Relaxed structures: Fm-3m KI(100) on P63mc ZnO(10-10)

2 cells of KI(100) on 3 of ZnO(10-10), with [011] along [0001]; the film is strained by +4.9% and −2.2% in the plane and −0.1% along its normal. The learned potential PET-MAD placed the film on the substrate, for up to three pairs of terminations. DFT then relaxed up to 6 Å on each side of the interface, with the rest of the substrate held and the rest of the film rigid, and the same atoms of each slab alone.

The interface (12 I, 12 K, 48 O and 48 Zn atoms), relaxed in r2SCAN+rVV10:
120
Lattice="0 5.2019 0 -9.6961 0 0 0 0 53.76" pbc="T T F"
O -8.083 3.217 6.641
O -4.851 3.217 6.641
O -1.619 3.217 6.641
Zn -8.087 5.027 6.964
Zn -4.855 5.027 6.964
Zn -1.623 5.027 6.964
Zn -6.467 2.608 7.442
Zn -3.235 2.608 7.442
Zn -0.003 2.608 7.442
O -6.471 0.644 7.569
O -3.239 0.644 7.569
O -0.007 0.644 7.569
O -6.465 3.235 9.399
O -3.233 3.235 9.399
O -0.001 3.235 9.399
Zn -6.465 5.194 9.472
Zn -3.233 5.194 9.472
Zn -0.001 5.194 9.472
O -8.081 0.644 10.348
O -4.849 0.644 10.348
O -1.617 0.644 10.348
Zn -8.081 2.624 10.316
Zn -4.849 2.624 10.316
Zn -1.617 2.624 10.316
Zn -8.08 0.002 12.202
Zn -4.848 0.002 12.202
Zn -1.616 0.002 12.202
O -8.08 3.228 12.202
O -4.848 3.228 12.202
O -1.616 3.228 12.202
O -6.464 0.627 13.135
O -3.232 0.627 13.135
O 0 0.627 13.135
Zn -6.464 2.603 13.135
Zn -3.232 2.603 13.135
Zn 0 2.603 13.135
Zn -6.464 0.002 15.001
Zn -3.232 0.002 15.001
Zn 0 0.002 15.001
O -6.464 3.228 15.001
O -3.232 3.228 15.001
O 0 3.228 15.001
O -8.08 0.627 15.934
O -4.848 0.627 15.934
O -1.616 0.627 15.934
Zn -8.08 2.603 15.934
Zn -4.848 2.603 15.934
Zn -1.616 2.603 15.934
Zn -8.08 0.002 17.8
Zn -4.848 0.002 17.8
Zn -1.616 0.002 17.8
O -8.08 3.228 17.8
O -4.848 3.228 17.8
O -1.616 3.228 17.8
O -6.464 0.627 18.733
O -3.232 0.627 18.733
O 0 0.627 18.733
Zn -6.464 2.603 18.733
Zn -3.232 2.603 18.733
Zn 0 2.603 18.733
Zn -6.464 0.002 20.599
Zn -3.232 0.002 20.599
Zn 0 0.002 20.599
O -6.464 3.228 20.599
O -3.232 3.228 20.599
O 0 3.228 20.599
O -8.08 0.627 21.532
O -4.848 0.627 21.532
O -1.616 0.627 21.532
Zn -8.08 2.603 21.532
Zn -4.848 2.603 21.532
Zn -1.616 2.603 21.532
Zn -8.086 0.008 23.4
Zn -4.84 0.008 23.401
Zn -1.615 0.01 23.414
O -8.055 3.233 23.393
O -4.871 3.234 23.393
O -1.615 3.231 23.39
O -9.695 0.625 24.336
O -6.464 0.628 24.299
O -3.232 0.625 24.336
Zn -9.674 2.588 24.261
Zn -3.252 2.588 24.26
Zn -6.463 2.593 24.351
O -9.679 3.236 26.14
O -3.247 3.236 26.139
Zn -6.463 5.195 26.174
Zn -9.656 0.009 26.262
Zn -3.27 0.009 26.262
O -6.463 3.206 26.253
Zn -1.615 2.455 26.733
Zn -8.107 2.497 27.035
Zn -4.818 2.497 27.034
O -8.037 0.6 27.113
O -4.889 0.6 27.111
O -1.615 0.619 27.093
K -6.458 0.353 29.357
K -1.606 0.359 29.639
I -4.04 3.01 29.65
I -8.87 3.01 29.654
I -6.448 0.346 33.042
I -1.6 0.346 33.12
K -8.846 2.943 33.139
K -4.049 2.943 33.137
K -6.444 0.351 36.6
K -1.596 0.351 36.6
I -8.868 2.952 36.6
I -4.02 2.952 36.6
I -6.444 0.351 40.104
I -1.596 0.351 40.104
K -8.868 2.952 40.104
K -4.02 2.952 40.104
K -6.433 0.361 43.612
K -1.584 0.361 43.612
I -8.873 2.953 43.597
I -4.025 2.953 43.597
I -6.443 0.352 47.114
I -1.595 0.352 47.114
K -8.866 2.955 47.076
K -4.018 2.955 47.076

The strained slab of Fm-3m KI(100) alone (12 I and 12 K atoms), relaxed in r2SCAN+rVV10:
24
Lattice="0 5.2019 0 -9.6961 0 0 0 0 30.72" pbc="T T F"
I -8.864 2.966 6.599
I -4.016 2.966 6.599
K -6.437 0.363 6.663
K -1.589 0.363 6.663
I -6.441 0.361 10.124
I -1.593 0.361 10.124
K -8.863 2.96 10.101
K -4.015 2.96 10.101
K -6.442 0.354 13.606
K -1.594 0.354 13.606
I -8.866 2.955 13.606
I -4.018 2.955 13.606
I -6.442 0.354 17.11
I -1.594 0.354 17.11
K -8.866 2.955 17.11
K -4.018 2.955 17.11
K -6.43 0.364 20.619
K -1.582 0.364 20.619
I -8.871 2.956 20.603
I -4.023 2.956 20.603
I -6.441 0.356 24.121
I -1.593 0.356 24.121
K -8.864 2.958 24.082
K -4.015 2.958 24.082
